Relaxed crystal structures

Hf2InB (P63/mmc), no spin, relaxed in r2SCAN:
{"group": "P6_3/mmc", "cell": {"a": 3.407, "c": 15.097}, "sites": [["Hf", "4f", "1/3", "2/3", 0.584], ["In", "2c", "1/3", "2/3", 0.25], ["B", "2a", 0, 0, 0]]}
